Relaxed surfaces of Rb2Zn3GeAs4 (C222)

Miller indices refer to the conventional cell with roughly a = 5.9 Å, b = 14.9 Å, c = 5.9 Å. A slab's termination, or an adsorbate's site, needn't be the most stable one. Unless it was free, the lattice is the bulk crystal's, which may come from another functional.

A (010) slab (8 As, 2 Ge, 4 Rb and 6 Zn atoms), relaxed in r2SCAN with the first 8 atoms held:
20
Lattice="5.7954 0 0 0 5.8044 0 0 0 28.5076" pbc="T T F"
Zn 0 0 11.648
Zn 2.898 0 11.648
Zn 0 2.902 11.648
Ge 2.898 2.902 11.648
As 1.496 1.497 13.162
As 4.3 4.307 13.162
Rb 4.355 1.451 15.345
Rb 1.441 4.353 15.345
Rb 1.443 1.446 8.384
Rb 4.352 4.358 8.384
As 4.346 1.451 10.109
As 1.45 4.353 10.109
As 1.486 1.411 17.432
As 4.309 4.393 17.432
Zn 0 0 19
Ge 2.898 0 18.996
Zn 0 2.902 19.013
Zn 2.898 2.902 18.993
As 4.295 1.402 20.51
As 1.501 4.402 20.51
